Relaxed structures: Fe(110) on CaO(001) (rock salt structure)

The metal film is strained to fit the substrate, and the learned potential PET-MAD placed it. DFT then relaxed the substrate's upper half and the film's two nearest planes, with the rest of the film rigid.

The substrate's slab alone (20 Ca and 20 O atoms), relaxed in r2SCAN+rVV10:
40
Lattice="3.3798 3.3798 0 -6.7596 10.1394 0 0 0 26.2443" pbc="T T F"
O 0 -0.001 5.522
Ca 1.69 1.689 5.5
O 0 3.379 5.522
Ca -1.69 5.069 5.5
Ca 1.69 5.069 5.5
O -3.38 6.759 5.522
O 0 6.759 5.522
Ca -5.07 8.449 5.5
Ca -1.69 8.449 5.5
O -3.38 10.139 5.522
Ca 0 0 7.859
O 1.69 1.69 7.859
Ca 0 3.38 7.859
O -1.69 5.07 7.859
O 1.69 5.07 7.859
Ca -3.38 6.76 7.859
Ca 0 6.76 7.859
O -5.07 8.45 7.859
O -1.69 8.45 7.859
Ca -3.38 10.139 7.859
O 0 0 10.268
Ca 1.69 1.69 10.257
O 0 3.38 10.268
Ca -1.69 5.07 10.257
Ca 1.69 5.07 10.257
O -3.38 6.759 10.268
O 0 6.759 10.268
Ca -5.07 8.449 10.257
Ca -1.69 8.449 10.257
O -3.38 10.139 10.268
Ca 0 0 12.62
O 1.69 1.69 12.596
Ca 0 3.38 12.62
O -1.69 5.069 12.596
O 1.69 5.069 12.596
Ca -3.38 6.759 12.62
Ca 0 6.759 12.62
O -5.07 8.449 12.596
O -1.69 8.449 12.596
Ca -3.38 10.139 12.62

The strained film alone (40 Fe atoms), relaxed in r2SCAN+rVV10:
40
Lattice="3.3798 3.3798 0 -6.7596 10.1394 0 0 0 26.2443" pbc="T T F"
Fe -1.093 1.999 14.91
Fe 1.611 3.013 14.91
Fe -0.417 4.365 14.91
Fe -2.445 5.717 14.91
Fe 0.259 6.731 14.91
Fe -4.473 7.069 14.91
Fe -1.769 8.083 14.91
Fe -3.797 9.435 14.91
Fe -5.824 10.787 14.91
Fe -3.121 11.801 14.91
Fe 0.257 2.511 16.904
Fe 2.96 3.525 16.904
Fe -1.771 3.863 16.904
Fe 0.933 4.877 16.904
Fe -1.095 6.229 16.904
Fe -3.123 7.581 16.904
Fe -0.419 8.595 16.904
Fe -5.151 8.933 16.904
Fe -2.447 9.946 16.904
Fe -4.475 11.298 16.904
Fe -1.104 2.024 18.93
Fe 1.6 3.038 18.93
Fe -0.428 4.39 18.93
Fe -2.456 5.742 18.93
Fe 0.248 6.756 18.93
Fe -4.483 7.094 18.93
Fe -1.78 8.108 18.93
Fe -3.807 9.46 18.93
Fe -5.835 10.811 18.93
Fe -3.131 11.825 18.93
Fe 0.248 2.531 20.949
Fe 2.952 3.545 20.949
Fe -1.78 3.883 20.949
Fe 0.924 4.897 20.949
Fe -1.104 6.249 20.949
Fe -3.131 7.601 20.949
Fe -0.428 8.615 20.949
Fe -5.159 8.953 20.949
Fe -2.456 9.966 20.949
Fe -4.483 11.318 20.949
